Relaxed structures from a DFT study of NMe2Pr adsorbed on α-cristobalite SiO2(101) with 4.9 single silanols per nm²

They can include metastable forms and reference structures, such as a clean host or a free molecule. Learned potentials proposed many of the starting structures, and made any amorphous part.

A slab (C5H29NO64Si32), relaxed in r2SCAN+rVV10 with the first 40 atoms held:
131
Lattice="12.8567 0 0 -2.0524 12.6918 0 0 0 29" pbc="T T F"
H 7.08 2.814 5
H 3.353 5.987 5
H -0.375 9.16 5
H 8.755 12.333 5
H 1.73 0.184 5.474
H 10.859 3.357 5.474
H 7.132 6.53 5.474
H 3.405 9.703 5.474
O 5.86 1.102 6.332
O 2.133 4.275 6.332
O 11.262 7.448 6.332
O 7.535 10.621 6.332
Si 6.589 2.542 6.355
Si 2.862 5.715 6.355
Si -0.866 8.888 6.355
Si 8.264 12.061 6.355
Si 2.254 0.294 6.843
O 9.267 0.518 6.773
Si 11.383 3.467 6.843
O 5.539 3.691 6.773
Si 7.656 6.64 6.843
O 1.812 6.864 6.773
Si 3.929 9.813 6.843
O 10.941 10.037 6.773
O 0 2.816 6.898
O 9.129 5.989 6.898
O 5.402 9.162 6.898
O 1.675 12.335 6.898
Si 5.232 0.017 7.345
O 2.383 1.84 7.29
Si 1.505 3.19 7.345
O 11.512 5.013 7.29
Si 10.634 6.363 7.345
O 7.785 8.186 7.29
Si 6.907 9.536 7.345
O 4.058 11.358 7.29
O 7.806 2.577 7.414
O 4.078 5.75 7.414
O 0.351 8.923 7.414
O 9.48 12.096 7.414
Si 5.374 4.892 7.844
Si 9.104 1.721 7.856
O 10.41 2.671 7.864
O 6.68 5.843 7.867
Si 1.653 8.066 7.852
O 2.954 9.023 7.862
Si 10.779 11.236 7.855
O -0.775 12.192 7.864
O 5.27 0.662 8.821
O 1.509 3.816 8.834
O 10.677 6.982 8.831
O 6.936 10.176 8.826
O 5.128 4.309 9.329
O 8.896 1.177 9.365
O 1.487 7.503 9.356
O 10.585 10.659 9.353
O 5.515 8.48 10.235
O 1.741 11.685 10.204
Si 4.588 0.403 10.252
O 0.077 2.171 10.297
Si 0.863 3.589 10.294
O 9.233 5.309 10.257
Si 10.019 6.724 10.277
Si 6.283 9.906 10.271
O 3.57 1.607 10.591
O -0.136 4.807 10.644
O 8.992 7.936 10.579
O 5.252 11.099 10.623
Si 5.654 4.491 10.843
Si 9.37 1.363 10.904
Si 1.965 7.726 10.888
Si 11.057 10.86 10.891
O 7.121 3.846 10.999
O 10.838 0.737 11.114
O 3.434 7.111 11.149
O -0.317 10.266 11.124
O 5.792 6.048 11.25
O 2.082 9.295 11.261
O -1.702 12.423 11.275
O 5.742 0.403 11.388
Si 12.379 1.113 11.4
O 9.469 2.91 11.358
O 2.044 3.591 11.401
Si 8.632 4.302 11.381
O 11.166 6.751 11.413
Si 4.99 7.445 11.373
O 7.443 9.917 11.399
Si 1.226 10.658 11.355
Si 8.763 9.039 11.741
O 8.327 0.546 11.843
Si 3.355 2.718 11.751
O 4.632 3.714 11.833
Si -0.336 5.941 11.794
O 0.91 6.967 11.837
O 10.024 10.047 11.839
Si 5.011 12.236 11.75
O 8.737 5.062 12.798
O 5.252 8.109 12.841
O 1.441 11.379 12.806
O 12.513 1.746 12.889
H 6.179 8.109 13.126
O 8.422 8.266 13.137
H 3.257 1.034 13.216
H 0.542 1.964 13.202
O 3.08 1.982 13.175
H 8.724 7.347 13.189
H 2.341 11.33 13.159
O 4.663 11.535 13.181
O -0.434 5.295 13.271
H 5.027 10.657 13.34
H 6.44 2.736 13.44
H 11.726 4.651 13.429
H 8.299 4.605 13.624
H 5.838 4.964 13.873
H 7.843 1.989 14.211
H 10.091 3.173 14.168
C 6.99 2.646 14.377
N 7.443 3.974 14.8
C 6.308 4.899 14.854
H 6.327 2.19 15.126
H 6.662 5.891 15.14
C 10.414 3.348 15.197
H 10.706 4.398 15.293
H 11.297 2.732 15.366
H 5.553 4.57 15.581
H 9.003 1.973 16.082
C 8.105 3.936 16.114
C 9.313 3.015 16.194
H 8.416 4.961 16.34
H 7.368 3.642 16.879
H 9.703 3.1 17.213

A slab (C5H29NO64Si32), relaxed in r2SCAN+rVV10 with the first 40 atoms held:
131
Lattice="12.8567 0 0 -2.0524 12.6918 0 0 0 29" pbc="T T F"
H 7.08 2.814 5
H 3.353 5.987 5
H -0.375 9.16 5
H 8.755 12.333 5
H 1.73 0.184 5.474
H 10.859 3.357 5.474
H 7.132 6.53 5.474
H 3.405 9.703 5.474
O 5.86 1.102 6.332
O 2.133 4.275 6.332
O 11.262 7.448 6.332
O 7.535 10.621 6.332
Si 6.589 2.542 6.355
Si 2.862 5.715 6.355
Si -0.866 8.888 6.355
Si 8.264 12.061 6.355
Si 2.254 0.294 6.843
O 9.267 0.518 6.773
Si 11.383 3.467 6.843
O 5.539 3.691 6.773
Si 7.656 6.64 6.843
O 1.812 6.864 6.773
Si 3.929 9.813 6.843
O 10.941 10.037 6.773
O 0 2.816 6.898
O 9.129 5.989 6.898
O 5.402 9.162 6.898
O 1.675 12.335 6.898
Si 5.232 0.017 7.345
O 2.383 1.84 7.29
Si 1.505 3.19 7.345
O 11.512 5.013 7.29
Si 10.634 6.363 7.345
O 7.785 8.186 7.29
Si 6.907 9.536 7.345
O 4.058 11.358 7.29
O 7.806 2.577 7.414
O 4.078 5.75 7.414
O 0.351 8.923 7.414
O 9.48 12.096 7.414
Si 10.774 11.237 7.849
Si 9.106 1.72 7.852
O 10.408 2.676 7.863
Si 5.377 4.891 7.856
O 6.68 5.846 7.864
Si 1.65 8.068 7.857
O 2.956 9.017 7.863
O -0.775 12.187 7.865
O 5.286 0.639 8.829
O 1.532 3.819 8.831
O 10.665 7.002 8.824
O 6.928 10.17 8.827
O 10.518 10.666 9.336
O 8.923 1.154 9.353
O 5.181 4.333 9.362
O 1.455 7.528 9.371
O 0.077 2.142 10.238
O 9.189 5.33 10.213
O 5.476 8.5 10.244
O 1.742 11.67 10.211
Si 4.606 0.378 10.266
Si 0.87 3.555 10.274
Si 9.982 6.742 10.255
Si 6.259 9.922 10.267
O 3.595 1.604 10.562
O -0.141 4.769 10.616
O 8.962 7.946 10.591
O 5.244 11.126 10.609
Si 9.384 1.366 10.891
Si 5.637 4.525 10.905
Si 1.902 7.741 10.915
Si 11.035 10.844 10.858
O -0.354 10.205 10.997
O 10.855 0.755 11.148
O 7.119 3.937 11.146
O 3.377 7.137 11.168
O 9.5 2.932 11.274
O 5.73 6.089 11.309
O -1.693 12.403 11.266
O 5.744 0.381 11.415
Si 12.408 1.104 11.376
O 2.023 3.551 11.409
Si 8.668 4.309 11.367
O 11.133 6.743 11.392
Si 4.929 7.487 11.391
O 1.996 9.292 11.353
O 7.421 9.93 11.394
Si 1.154 10.682 11.363
Si 3.353 2.683 11.744
Si 8.737 9.06 11.745
O 8.324 0.593 11.827
O 4.599 3.714 11.845
Si -0.392 5.897 11.75
O 0.858 6.92 11.847
O 10.01 10.054 11.838
Si 5.035 12.241 11.773
O 1.263 11.487 12.748
O -0.208 1.792 12.838
O 8.899 5.028 12.818
O 5.155 8.2 12.846
H 3.297 0.945 13.126
O 3.049 1.884 13.13
H 0.696 1.724 13.176
H 9.802 4.976 13.161
O -0.726 5.178 13.176
H 8.685 7.396 13.239
H 6.065 8.188 13.175
O 8.407 8.317 13.159
H 4.929 10.55 13.205
O 4.883 11.513 13.214
H -0.384 4.287 13.305
H 1.196 10.985 13.664
H 2.991 9.36 14.141
H -1.787 11.188 14.143
H 1.51 8.392 14.164
H -0.5 12.364 14.371
C 2.119 9.092 14.737
C -1.319 11.85 14.876
N 1.337 10.293 15.038
H -0.424 9.204 15.095
H 3.06 11.457 15.231
H 10.8 12.598 15.166
H 2.457 8.594 15.657
C 0.102 9.912 15.744
C 2.151 11.246 15.795
H 1.608 12.18 15.93
C -0.83 11.064 16.085
H -1.686 10.625 16.606
H 0.37 9.369 16.666
H 2.423 10.847 16.782
H -0.356 11.733 16.809

A slab (C5H29NO64Si32), relaxed in r2SCAN+rVV10 with the first 40 atoms held:
131
Lattice="12.8567 0 0 -2.0524 12.6918 0 0 0 29" pbc="T T F"
H 7.08 2.814 5
H 3.353 5.987 5
H -0.375 9.16 5
H 8.755 12.333 5
H 1.73 0.184 5.474
H 10.859 3.357 5.474
H 7.132 6.53 5.474
H 3.405 9.703 5.474
O 5.86 1.102 6.332
O 2.133 4.275 6.332
O 11.262 7.448 6.332
O 7.535 10.621 6.332
Si 6.589 2.542 6.355
Si 2.862 5.715 6.355
Si -0.866 8.888 6.355
Si 8.264 12.061 6.355
Si 2.254 0.294 6.843
O 9.267 0.518 6.773
Si 11.383 3.467 6.843
O 5.539 3.691 6.773
Si 7.656 6.64 6.843
O 1.812 6.864 6.773
Si 3.929 9.813 6.843
O 10.941 10.037 6.773
O 0 2.816 6.898
O 9.129 5.989 6.898
O 5.402 9.162 6.898
O 1.675 12.335 6.898
Si 5.232 0.017 7.345
O 2.383 1.84 7.29
Si 1.505 3.19 7.345
O 11.512 5.013 7.29
Si 10.634 6.363 7.345
O 7.785 8.186 7.29
Si 6.907 9.536 7.345
O 4.058 11.358 7.29
O 7.806 2.577 7.414
O 4.078 5.75 7.414
O 0.351 8.923 7.414
O 9.48 12.096 7.414
Si 5.372 4.891 7.849
Si 9.105 1.722 7.855
O 10.411 2.671 7.864
O 6.679 5.841 7.866
Si 1.652 8.066 7.853
O 2.953 9.022 7.862
Si 10.779 11.238 7.856
O -0.774 12.191 7.864
O 5.267 0.656 8.824
O 1.525 3.824 8.827
O 10.683 6.982 8.831
O 6.933 10.17 8.828
O 5.114 4.315 9.335
O 8.904 1.182 9.368
O 1.477 7.502 9.356
O 10.582 10.679 9.362
O 9.212 5.314 10.228
O 5.499 8.476 10.235
O 1.747 11.67 10.212
Si 4.587 0.393 10.256
O 0.087 2.149 10.251
Si 0.865 3.574 10.272
Si 10.016 6.719 10.274
Si 6.276 9.898 10.27
O 3.563 1.593 10.594
O -0.154 4.774 10.616
O 8.999 7.939 10.577
O 5.251 11.099 10.617
Si 9.361 1.381 10.909
Si 5.639 4.488 10.854
Si 1.941 7.71 10.895
Si 11.045 10.868 10.904
O 7.109 3.849 10.981
O 10.837 0.778 11.145
O -0.328 10.28 11.136
O 3.414 7.105 11.153
O 5.77 6.045 11.263
O 2.052 9.277 11.282
O -1.718 12.43 11.314
O 5.741 0.397 11.392
Si 12.386 1.134 11.39
O 9.449 2.927 11.371
O 2.033 3.584 11.392
Si 8.612 4.324 11.37
O 11.16 6.727 11.416
Si 4.97 7.443 11.377
O 7.435 9.909 11.398
Si 1.218 10.653 11.366
Si 3.343 2.708 11.748
Si 8.756 9.034 11.743
Si 5.012 12.23 11.749
O 8.324 0.55 11.841
O 4.623 3.696 11.839
Si -0.354 5.894 11.779
O 0.883 6.934 11.831
O 10.011 10.052 11.846
O 8.709 5.113 12.766
O 5.227 8.125 12.838
O 1.441 11.377 12.815
O -0.28 1.843 12.85
H 6.147 8.097 13.142
O 8.419 8.257 13.135
H 3.269 1.038 13.232
H 0.627 1.872 13.185
O 3.016 1.966 13.162
H -0.627 4.221 13.213
O -0.489 5.174 13.224
H 8.697 7.329 13.181
H 2.34 11.322 13.166
O 4.674 11.521 13.178
H 5.02 10.633 13.318
H 7.538 2.346 13.538
H 8.648 4.577 13.659
H 9.842 2.291 13.985
H 6.468 3.445 14.426
C 7.352 2.811 14.506
H 10.163 5.927 14.793
C 9.717 2.801 14.94
N 8.508 3.625 14.892
H 10.592 3.427 15.107
H 7.155 2.017 15.239
H 8.861 6.916 15.471
H 9.66 2.046 15.737
C 9.736 6.31 15.721
H 7.33 4.887 16.034
C 8.237 4.291 16.176
H 10.477 6.972 16.17
C 9.357 5.189 16.679
H 8.008 3.526 16.936
H 10.237 4.589 16.929
H 9.012 5.614 17.626

A slab (C5H29NO64Si32), relaxed in r2SCAN+rVV10 with the first 40 atoms held:
131
Lattice="12.8567 0 0 -2.0524 12.6918 0 0 0 29" pbc="T T F"
H 7.08 2.814 5
H 3.353 5.987 5
H -0.375 9.16 5
H 8.755 12.333 5
H 1.73 0.184 5.474
H 10.859 3.357 5.474
H 7.132 6.53 5.474
H 3.405 9.703 5.474
O 5.86 1.102 6.332
O 2.133 4.275 6.332
O 11.262 7.448 6.332
O 7.535 10.621 6.332
Si 6.589 2.542 6.355
Si 2.862 5.715 6.355
Si -0.866 8.888 6.355
Si 8.264 12.061 6.355
Si 2.254 0.294 6.843
O 9.267 0.518 6.773
Si 11.383 3.467 6.843
O 5.539 3.691 6.773
Si 7.656 6.64 6.843
O 1.812 6.864 6.773
Si 3.929 9.813 6.843
O 10.941 10.037 6.773
O 0 2.816 6.898
O 9.129 5.989 6.898
O 5.402 9.162 6.898
O 1.675 12.335 6.898
Si 5.232 0.017 7.345
O 2.383 1.84 7.29
Si 1.505 3.19 7.345
O 11.512 5.013 7.29
Si 10.634 6.363 7.345
O 7.785 8.186 7.29
Si 6.907 9.536 7.345
O 4.058 11.358 7.29
O 7.806 2.577 7.414
O 4.078 5.75 7.414
O 0.351 8.923 7.414
O 9.48 12.096 7.414
Si 5.372 4.891 7.849
Si 9.105 1.722 7.855
O 10.411 2.671 7.864
O 6.679 5.841 7.866
Si 1.652 8.066 7.853
O 2.953 9.022 7.862
Si 10.779 11.238 7.856
O -0.774 12.191 7.864
O 5.266 0.656 8.824
O 1.525 3.823 8.827
O 10.684 6.983 8.831
O 6.933 10.17 8.828
O 5.112 4.315 9.334
O 8.903 1.182 9.367
O 1.476 7.501 9.356
O 10.582 10.68 9.362
O 9.209 5.317 10.225
O 5.495 8.479 10.235
O 1.743 11.672 10.213
Si 4.585 0.394 10.255
O 0.083 2.151 10.252
Si 0.863 3.574 10.272
Si 10.015 6.721 10.273
Si 6.274 9.899 10.27
O 3.563 1.595 10.592
O -0.155 4.777 10.614
O 8.999 7.942 10.574
O 5.253 11.103 10.616
Si 9.359 1.384 10.909
Si 5.638 4.489 10.853
Si 1.939 7.711 10.895
Si 11.043 10.87 10.905
O 7.108 3.851 10.98
O 10.834 0.779 11.148
O -0.33 10.281 11.139
O 3.412 7.106 11.155
O 5.768 6.048 11.261
O 2.051 9.278 11.28
O -1.72 12.431 11.314
O 5.738 0.397 11.392
Si 12.383 1.135 11.391
O 9.448 2.93 11.367
O 2.03 3.584 11.393
Si 8.611 4.326 11.367
O 11.157 6.727 11.416
Si 4.968 7.444 11.377
O 7.433 9.908 11.399
Si 1.217 10.654 11.367
Si 3.341 2.71 11.748
Si 8.755 9.034 11.743
Si 5.011 12.233 11.749
O 8.32 0.556 11.842
O 4.62 3.699 11.839
Si -0.356 5.894 11.779
O 0.881 6.937 11.831
O 10.008 10.054 11.846
O 8.707 5.115 12.764
O 5.226 8.126 12.838
O 1.441 11.377 12.816
O -0.282 1.844 12.852
H 6.145 8.098 13.142
O 8.421 8.254 13.133
H 3.271 1.039 13.231
H 0.624 1.873 13.187
O 3.017 1.967 13.162
H -0.626 4.22 13.211
O -0.489 5.174 13.223
H 8.696 7.325 13.175
H 2.341 11.322 13.166
O 4.674 11.522 13.177
H 5.021 10.633 13.317
H 7.456 2.38 13.528
H 8.636 4.577 13.654
H 9.753 2.241 13.985
H 6.423 3.514 14.413
C 7.285 2.851 14.496
H 10.187 5.885 14.78
C 9.646 2.761 14.936
N 8.467 3.626 14.883
H 10.542 3.357 15.1
H 7.06 2.065 15.229
H 8.922 6.914 15.468
H 9.563 2.014 15.738
C 9.776 6.277 15.711
H 7.329 4.93 16.02
C 8.216 4.305 16.165
H 10.541 6.912 16.16
C 9.364 5.166 16.668
H 7.96 3.55 16.926
H 10.225 4.539 16.915
H 9.034 5.599 17.616

A slab (C5H29NO64Si32), relaxed in r2SCAN+rVV10 with the first 40 atoms held:
131
Lattice="12.8567 0 0 -2.0524 12.6918 0 0 0 29" pbc="T T F"
H 7.08 2.814 5
H 3.353 5.987 5
H -0.375 9.16 5
H 8.755 12.333 5
H 1.73 0.184 5.474
H 10.859 3.357 5.474
H 7.132 6.53 5.474
H 3.405 9.703 5.474
O 5.86 1.102 6.332
O 2.133 4.275 6.332
O 11.262 7.448 6.332
O 7.535 10.621 6.332
Si 6.589 2.542 6.355
Si 2.862 5.715 6.355
Si -0.866 8.888 6.355
Si 8.264 12.061 6.355
Si 2.254 0.294 6.843
O 9.267 0.518 6.773
Si 11.383 3.467 6.843
O 5.539 3.691 6.773
Si 7.656 6.64 6.843
O 1.812 6.864 6.773
Si 3.929 9.813 6.843
O 10.941 10.037 6.773
O 0 2.816 6.898
O 9.129 5.989 6.898
O 5.402 9.162 6.898
O 1.675 12.335 6.898
Si 5.232 0.017 7.345
O 2.383 1.84 7.29
Si 1.505 3.19 7.345
O 11.512 5.013 7.29
Si 10.634 6.363 7.345
O 7.785 8.186 7.29
Si 6.907 9.536 7.345
O 4.058 11.358 7.29
O 7.806 2.577 7.414
O 4.078 5.75 7.414
O 0.351 8.923 7.414
O 9.48 12.096 7.414
Si 9.105 1.718 7.853
O 10.407 2.675 7.864
Si 5.38 4.89 7.86
O 6.679 5.85 7.862
Si 1.651 8.066 7.853
O 2.953 9.021 7.863
Si 10.779 11.237 7.851
O -0.775 12.193 7.864
O 5.259 0.662 8.82
O 1.5 3.825 8.83
O 10.647 7.019 8.815
O 6.919 10.184 8.822
O 10.587 10.652 9.345
O 8.913 1.144 9.351
O 5.21 4.32 9.362
O 1.462 7.507 9.359
Si 4.551 0.43 10.243
O 9.163 5.374 10.225
Si 9.95 6.79 10.245
O 5.436 8.549 10.241
O 1.707 11.708 10.216
O 0.006 2.213 10.276
Si 0.818 3.614 10.275
Si 6.232 9.96 10.259
O 3.525 1.639 10.54
O -0.169 4.849 10.606
O 8.936 8.004 10.566
O 5.224 11.182 10.579
Si 9.362 1.375 10.892
Si 5.648 4.544 10.914
Si 1.92 7.739 10.896
Si 11.039 10.888 10.883
O 10.822 0.755 11.174
O 9.489 2.946 11.238
O 7.123 3.957 11.199
O 5.747 6.119 11.247
O 3.385 7.133 11.172
O -0.346 10.288 11.158
O -1.705 12.459 11.223
O 2.034 9.306 11.265
O 5.692 0.452 11.391
Si 12.371 1.139 11.398
O 1.983 3.619 11.4
Si 8.677 4.333 11.379
O 11.11 6.824 11.373
Si 4.938 7.503 11.385
O 7.387 9.981 11.393
Si 1.199 10.682 11.371
Si 3.305 2.738 11.712
Si -0.42 5.98 11.74
Si 8.709 9.111 11.731
Si 4.975 12.293 11.735
O 8.284 0.614 11.832
O 4.574 3.729 11.81
O 0.856 6.966 11.843
O 9.98 10.108 11.828
O 8.986 5.024 12.825
O 5.196 8.196 12.84
O 1.438 11.395 12.821
O -0.245 1.764 12.878
O 2.971 1.963 13.109
H 9.908 4.977 13.12
O 8.365 8.366 13.138
O 4.627 11.555 13.145
H 3.281 1.053 13.197
H 0.67 1.766 13.188
O -0.816 5.302 13.167
H 6.103 8.123 13.17
H 2.344 11.347 13.159
H 8.746 7.493 13.286
H 5.022 10.692 13.308
H 3.552 5.657 13.45
H -0.21 4.674 13.571
H 6.128 2.665 14.072
H 7.614 3.588 14.348
N 5.844 4.687 14.522
C 3.507 5.585 14.54
H 4.123 3.545 14.623
H 1.766 4.302 14.561
C 6.586 3.447 14.681
H 1.386 6.038 14.654
H 7.523 5.884 14.825
H 3.797 6.565 14.929
C 4.477 4.508 14.998
C 2.084 5.265 14.979
H 5.973 6.702 15.09
C 6.515 5.766 15.225
H 6.607 3.101 15.731
H 4.457 4.437 16.105
H 2.01 5.183 16.066
H 6.595 5.573 16.311

The free adsorbate (C5H13N), relaxed in r2SCAN+rVV10:
19
C5H13N
C 2.285 -0.182 -0.101
C 1.234 -0.577 0.926
C -0.016 0.292 0.869
N -0.641 0.342 -0.446
C -1.713 1.318 -0.457
C -1.135 -0.956 -0.862
H 3.184 -0.792 -0.002
H 2.572 0.865 0.022
H 1.902 -0.293 -1.116
H 0.966 -1.631 0.805
H 1.645 -0.491 1.936
H -0.74 -0.053 1.634
H 0.257 1.319 1.133
H -2.145 1.382 -1.457
H -2.525 1.065 0.25
H -1.322 2.299 -0.187
H -1.617 -0.865 -1.836
H -1.873 -1.375 -0.151
H -0.315 -1.666 -0.958
